Relaxed structures: In3AsS3

A uniaxial stress strained In3AsS3 along [001]. Positive strain is tensile. Indices refer to the conventional cell of the ordered crystal (Cm). The atoms and the rest of the lattice relaxed, so that the only stress is the imposed one.

In3AsS3 (Cm), relaxed in r2SCAN+D4 (our DFT code):
{"group": "Cm", "cell": {"a": 13.672, "b": 4.066, "c": 7.08, "beta": 101.3}, "sites": [["As", "2a", 0.4196, 0, 0.8085], ["In", "2a", 0.0049, 0, 0.0038], ["In", "2a", 0.225, 0, 0.7671], ["In", "2a", 0.4867, 0, 0.4918], ["S", "2a", 0.1728, 0.5, 0.5522], ["S", "2a", 0.1839, 0, 0.0819], ["S", "2a", 0.4245, 0.5, 0.2972]]}

In3AsS3 (Cm), relaxed in AM05 (SIESTA):
{"group": "Cm", "cell": {"a": 13.84, "b": 4.09, "c": 7.17, "beta": 99.74}, "sites": [["As", "2a", 0.4182, 0, 0.8098], ["In", "2a", 0.0022, 0, 0.0019], ["In", "2a", 0.2239, 0, 0.7645], ["In", "2a", 0.4913, 0, 0.4965], ["S", "2a", 0.1756, 0.5, 0.5491], ["S", "2a", 0.1793, 0, 0.0761], ["S", "2a", 0.4269, 0.5, 0.3046]]}

In3AsS3 (Cm), +1.5% uniaxial strain along [001], relaxed in HSE06 (our DFT code):
{"group": "Cm", "cell": {"a": 13.782, "b": 4.069, "c": 7.274, "beta": 99.81}, "sites": [["As", "2a", 0.0818, 0.5, 0.1929], ["In", "2a", 0.0102, 0.5, 0.5036], ["In", "2a", 0.2756, 0.5, 0.2341], ["In", "2a", 0.4989, 0.5, 0.0004], ["S", "2a", 0.0673, 0, 0.6952], ["S", "2a", 0.3223, 0.5, 0.9315], ["S", "2a", 0.3265, 0, 0.4397]]}

In3AsS3 (Cm), +1.5% uniaxial strain along [001], relaxed in PBEsol (our DFT code):
{"group": "Cm", "cell": {"a": 13.635, "b": 4.034, "c": 7.185, "beta": 100.41}, "sites": [["As", "2a", 0.081, 0.5, 0.1924], ["In", "2a", 0.0116, 0.5, 0.5062], ["In", "2a", 0.2762, 0.5, 0.2329], ["In", "2a", 0.4965, 0.5, 0.9967], ["S", "2a", 0.0741, 0, 0.7007], ["S", "2a", 0.3176, 0.5, 0.922], ["S", "2a", 0.3256, 0, 0.4467]]}

In3AsS3 (Cm), +1.5% uniaxial strain along [001], relaxed in r2SCAN (our DFT code):
{"group": "Cm", "cell": {"a": 13.725, "b": 4.065, "c": 7.239, "beta": 100.31}, "sites": [["As", "2a", 0.081, 0.5, 0.1926], ["In", "2a", 0.0117, 0.5, 0.5054], ["In", "2a", 0.2753, 0.5, 0.2331], ["In", "2a", 0.4975, 0.5, 0.9985], ["S", "2a", 0.0712, 0, 0.6987], ["S", "2a", 0.3194, 0.5, 0.9262], ["S", "2a", 0.3265, 0, 0.4429]]}

In3AsS3 (Cm), +1.5% uniaxial strain along [001], relaxed in r2SCAN+D4 (our DFT code):
{"group": "Cm", "cell": {"a": 13.628, "b": 4.049, "c": 7.187, "beta": 100.82}, "sites": [["As", "2a", 0.0803, 0.5, 0.1927], ["In", "2a", 0.0132, 0.5, 0.5076], ["In", "2a", 0.2753, 0.5, 0.2322], ["In", "2a", 0.4961, 0.5, 0.9966], ["S", "2a", 0.0744, 0, 0.702], ["S", "2a", 0.3167, 0.5, 0.9215], ["S", "2a", 0.3267, 0, 0.445]]}

In3AsS3 (Cm), +1.5% uniaxial strain along [001], relaxed in AM05 (SIESTA):
{"group": "Cm", "cell": {"a": 13.805, "b": 4.074, "c": 7.279, "beta": 99.52}, "sites": [["As", "2a", 0.0817, 0.5, 0.1914], ["In", "2a", 0.0091, 0.5, 0.5032], ["In", "2a", 0.2763, 0.5, 0.2344], ["In", "2a", 0.4983, 0.5, 0.9983], ["S", "2a", 0.0721, 0, 0.6958], ["S", "2a", 0.3208, 0.5, 0.9268], ["S", "2a", 0.3242, 0, 0.4475]]}

In3AsS3 (Cm), +3% uniaxial strain along [001], relaxed in HSE06 (our DFT code):
{"group": "Cm", "cell": {"a": 13.744, "b": 4.055, "c": 7.381, "beta": 99.57}, "sites": [["As", "2a", 0.0817, 0.5, 0.1941], ["In", "2a", 0.0105, 0.5, 0.5034], ["In", "2a", 0.2758, 0.5, 0.2331], ["In", "2a", 0.4995, 0.5, 0.0008], ["S", "2a", 0.0661, 0, 0.6952], ["S", "2a", 0.3226, 0.5, 0.9343], ["S", "2a", 0.3263, 0, 0.4366]]}

In3AsS3 (Cm), +3% uniaxial strain along [001], relaxed in PBEsol (our DFT code):
{"group": "Cm", "cell": {"a": 13.598, "b": 4.02, "c": 7.291, "beta": 100.1}, "sites": [["As", "2a", 0.0809, 0.5, 0.1937], ["In", "2a", 0.0116, 0.5, 0.5059], ["In", "2a", 0.2764, 0.5, 0.2318], ["In", "2a", 0.4973, 0.5, 0.9973], ["S", "2a", 0.0729, 0, 0.7003], ["S", "2a", 0.3181, 0.5, 0.9252], ["S", "2a", 0.3253, 0, 0.4433]]}

In3AsS3 (Cm), +3% uniaxial strain along [001], relaxed in r2SCAN (our DFT code):
{"group": "Cm", "cell": {"a": 13.685, "b": 4.051, "c": 7.346, "beta": 100.0}, "sites": [["As", "2a", 0.0809, 0.5, 0.1939], ["In", "2a", 0.0118, 0.5, 0.5052], ["In", "2a", 0.2756, 0.5, 0.2321], ["In", "2a", 0.4982, 0.5, 0.999], ["S", "2a", 0.07, 0, 0.6985], ["S", "2a", 0.3198, 0.5, 0.9291], ["S", "2a", 0.3262, 0, 0.4398]]}

In3AsS3 (Cm), +3% uniaxial strain along [001], relaxed in r2SCAN+D4 (our DFT code):
{"group": "Cm", "cell": {"a": 13.586, "b": 4.034, "c": 7.293, "beta": 100.45}, "sites": [["As", "2a", 0.0802, 0.5, 0.1939], ["In", "2a", 0.0132, 0.5, 0.5072], ["In", "2a", 0.2756, 0.5, 0.2312], ["In", "2a", 0.4969, 0.5, 0.9971], ["S", "2a", 0.0733, 0, 0.7015], ["S", "2a", 0.3172, 0.5, 0.9246], ["S", "2a", 0.3262, 0, 0.442]]}

In3AsS3 (Cm), +3% uniaxial strain along [001], relaxed in AM05 (SIESTA):
{"group": "Cm", "cell": {"a": 13.768, "b": 4.061, "c": 7.386, "beta": 99.33}, "sites": [["As", "2a", 0.0815, 0.5, 0.1929], ["In", "2a", 0.0094, 0.5, 0.5032], ["In", "2a", 0.2766, 0.5, 0.233], ["In", "2a", 0.4989, 0.5, 0.9988], ["S", "2a", 0.0712, 0, 0.6961], ["S", "2a", 0.3209, 0.5, 0.9295], ["S", "2a", 0.3241, 0, 0.4439]]}

In3AsS3 (Cm), +4.5% uniaxial strain along [001], relaxed in HSE06 (our DFT code):
{"group": "Cm", "cell": {"a": 13.705, "b": 4.043, "c": 7.489, "beta": 99.39}, "sites": [["As", "2a", 0.0816, 0.5, 0.1953], ["In", "2a", 0.0001, 0, 0.0012], ["In", "2a", 0.0109, 0.5, 0.5034], ["In", "2a", 0.2762, 0.5, 0.2319], ["S", "2a", 0.065, 0, 0.6953], ["S", "2a", 0.3227, 0.5, 0.9369], ["S", "2a", 0.3262, 0, 0.4334]]}

In3AsS3 (Cm), +4.5% uniaxial strain along [001], relaxed in PBEsol (our DFT code):
{"group": "Cm", "cell": {"a": 13.56, "b": 4.007, "c": 7.397, "beta": 99.87}, "sites": [["As", "2a", 0.0808, 0.5, 0.195], ["In", "2a", 0.0119, 0.5, 0.5057], ["In", "2a", 0.2767, 0.5, 0.2308], ["In", "2a", 0.498, 0.5, 0.9977], ["S", "2a", 0.0718, 0, 0.7002], ["S", "2a", 0.3183, 0.5, 0.9281], ["S", "2a", 0.3251, 0, 0.4399]]}

In3AsS3 (Cm), +4.5% uniaxial strain along [001], relaxed in r2SCAN (our DFT code):
{"group": "Cm", "cell": {"a": 13.645, "b": 4.038, "c": 7.453, "beta": 99.77}, "sites": [["As", "2a", 0.0808, 0.5, 0.1951], ["In", "2a", 0.0121, 0.5, 0.505], ["In", "2a", 0.2759, 0.5, 0.231], ["In", "2a", 0.4989, 0.5, 0.9994], ["S", "2a", 0.0689, 0, 0.6983], ["S", "2a", 0.32, 0.5, 0.932], ["S", "2a", 0.326, 0, 0.4367]]}

In3AsS3 (Cm), +4.5% uniaxial strain along [001], relaxed in r2SCAN+D4 (our DFT code):
{"group": "Cm", "cell": {"a": 13.544, "b": 4.021, "c": 7.399, "beta": 100.15}, "sites": [["As", "2a", 0.08, 0.5, 0.195], ["In", "2a", 0.0133, 0.5, 0.5069], ["In", "2a", 0.2759, 0.5, 0.2303], ["In", "2a", 0.4977, 0.5, 0.9975], ["S", "2a", 0.0721, 0, 0.701], ["S", "2a", 0.3176, 0.5, 0.9277], ["S", "2a", 0.3259, 0, 0.4391]]}

In3AsS3 (Cm), +4.5% uniaxial strain along [001], relaxed in AM05 (SIESTA):
{"group": "Cm", "cell": {"a": 13.733, "b": 4.049, "c": 7.495, "beta": 99.17}, "sites": [["As", "2a", 0.0814, 0.5, 0.1941], ["In", "2a", 0.0098, 0.5, 0.5032], ["In", "2a", 0.2768, 0.5, 0.2319], ["In", "2a", 0.4994, 0.5, 0.9992], ["S", "2a", 0.0701, 0, 0.6963], ["S", "2a", 0.321, 0.5, 0.9323], ["S", "2a", 0.324, 0, 0.4404]]}

In3AsS3 (Cm), +4.5% uniaxial strain along [001], other dimensions held, relaxed in HSE06 (our DFT code):
{"group": "Cm", "cell": {"a": 13.842, "b": 4.084, "c": 7.488, "beta": 100.53}, "sites": [["As", "2a", 0.082, 0.5, 0.1961], ["In", "2a", 0.0119, 0.5, 0.5034], ["In", "2a", 0.276, 0.5, 0.2307], ["In", "2a", 0.4992, 0.5, 0.0029], ["S", "2a", 0.0628, 0, 0.6971], ["S", "2a", 0.3225, 0.5, 0.9371], ["S", "2a", 0.3282, 0, 0.4301]]}

In3AsS3 (Cm), +4.5% uniaxial strain along [001], other dimensions held, relaxed in PBEsol (our DFT code):
{"group": "Cm", "cell": {"a": 13.697, "b": 4.049, "c": 7.397, "beta": 101.26}, "sites": [["As", "2a", 0.0812, 0.5, 0.1959], ["In", "2a", 0.0134, 0.5, 0.506], ["In", "2a", 0.2765, 0.5, 0.2291], ["In", "2a", 0.4968, 0.5, 0.9993], ["S", "2a", 0.0696, 0, 0.7033], ["S", "2a", 0.3177, 0.5, 0.9277], ["S", "2a", 0.3274, 0, 0.4362]]}

In3AsS3 (Cm), +4.5% uniaxial strain along [001], other dimensions held, relaxed in r2SCAN (our DFT code):
{"group": "Cm", "cell": {"a": 13.787, "b": 4.081, "c": 7.453, "beta": 101.13}, "sites": [["As", "2a", 0.0813, 0.5, 0.196], ["In", "2a", 0.0135, 0.5, 0.5052], ["In", "2a", 0.2757, 0.5, 0.2295], ["In", "2a", 0.4977, 0.5, 0.001], ["S", "2a", 0.0667, 0, 0.7009], ["S", "2a", 0.3195, 0.5, 0.9318], ["S", "2a", 0.3282, 0, 0.433]]}

In3AsS3 (Cm), +4.5% uniaxial strain along [001], other dimensions held, relaxed in r2SCAN+D4 (our DFT code):
{"group": "Cm", "cell": {"a": 13.696, "b": 4.066, "c": 7.399, "beta": 101.78}, "sites": [["As", "2a", 0.0806, 0.5, 0.1962], ["In", "2a", 0.0153, 0.5, 0.5073], ["In", "2a", 0.2756, 0.5, 0.2283], ["In", "2a", 0.4962, 0.5, 0.9992], ["S", "2a", 0.0698, 0, 0.7047], ["S", "2a", 0.3166, 0.5, 0.9269], ["S", "2a", 0.3286, 0, 0.4349]]}

In3AsS3 (Cm), +4.5% uniaxial strain along [001], other dimensions held, relaxed in AM05 (SIESTA):
{"group": "Cm", "cell": {"a": 13.86, "b": 4.089, "c": 7.493, "beta": 100.24}, "sites": [["As", "2a", 0.0817, 0.5, 0.1946], ["In", "2a", 0.0108, 0.5, 0.503], ["In", "2a", 0.2767, 0.5, 0.231], ["In", "2a", 0.4986, 0.5, 0.0006], ["S", "2a", 0.0681, 0, 0.6982], ["S", "2a", 0.3209, 0.5, 0.9325], ["S", "2a", 0.3258, 0, 0.4376]]}
